Relaxed structures: K2TeBr4I2

One point defect at a time was put into K2TeBr4I2: K vacancy; I-on-Te antisite. The perfect cell has 36 atoms. Its lattice was held, and the atoms relaxed.

A neutral K vacancy in K2TeBr4I2 (I4/m), 36-atom cell, spin-polarized, relaxed in r2SCAN (VASP):
{"group": "I-4", "cell": {"a": 10.791, "c": 23.093}, "sites": [["Br", "8g", 0.0051, 0.3129, 0.3747], ["Br", "8g", 0.0061, 0.8127, 0.1245], ["Br", "8g", 0.0077, 0.814, 0.6244], ["Br", "8g", 0.0093, 0.31, 0.8782], ["I", "8g", 0.2461, 0.2506, 0.503], ["I", "8g", 0.2473, 0.7489, 0.2513], ["K", "2a", 0, 0, 0], ["K", "2b", 0, 0, 0.5], ["K", "2c", 0, 0.5, 0.25], ["K", "4e", 0, 0, 0.2499], ["K", "4f", 0, 0.5, 0.0021], ["Te", "8g", 0.2486, 0.2508, 0.8746]]}

A neutral K vacancy in K2TeBr4I2 (I4/m), 36-atom cell, spin-polarized, relaxed in PBEsol (VASP) (doubtful):
{"group": "I-4", "cell": {"a": 10.629, "c": 22.704}, "sites": [["Br", "8g", 0.002, 0.3108, 0.3749], ["Br", "8g", 0.0026, 0.8111, 0.1249], ["Br", "8g", 0.0044, 0.8113, 0.6238], ["Br", "8g", 0.0053, 0.3071, 0.8786], ["I", "8g", 0.2461, 0.7468, 0.2528], ["I", "8g", 0.2463, 0.2515, 0.5042], ["K", "2a", 0, 0, 0], ["K", "2b", 0, 0, 0.5], ["K", "2c", 0, 0.5, 0.25], ["K", "4e", 0, 0, 0.2508], ["K", "4f", 0, 0.5, 0.0014], ["Te", "8g", 0.2486, 0.2502, 0.8747]]}

A neutral I-on-Te antisite in K2TeBr4I2 (I4/m), 36-atom cell, spin-polarized, relaxed in r2SCAN (VASP):
{"group": "I4/m", "cell": {"a": 10.791, "c": 23.093}, "sites": [["Br", "8h", 0.0616, 0.241, 0], ["Br", "8h", 0.071, 0.2424, 0.5], ["Br", "16i", 0.0658, 0.7426, 0.252], ["I", "2a", 0, 0, 0], ["I", "4e", 0, 0, 0.142], ["I", "4e", 0, 0, 0.3724], ["I", "8g", 0, 0.5, 0.1219], ["K", "16i", 0.2448, 0.7521, 0.1279], ["Te", "2b", 0, 0, 0.5], ["Te", "4d", 0, 0.5, 0.25]]}

A neutral I-on-Te antisite in K2TeBr4I2 (I4/m), 36-atom cell, spin-polarized, relaxed in PBEsol (VASP):
{"group": "I4/m", "cell": {"a": 10.629, "c": 22.704}, "sites": [["Br", "8h", 0.0614, 0.244, 0], ["Br", "8h", 0.0668, 0.2464, 0.5], ["Br", "16i", 0.0628, 0.7463, 0.2518], ["I", "2a", 0, 0, 0], ["I", "4e", 0, 0, 0.1427], ["I", "4e", 0, 0, 0.3711], ["I", "8g", 0, 0.5, 0.1207], ["K", "16i", 0.2452, 0.7519, 0.128], ["Te", "2b", 0, 0, 0.5], ["Te", "4d", 0, 0.5, 0.25]]}
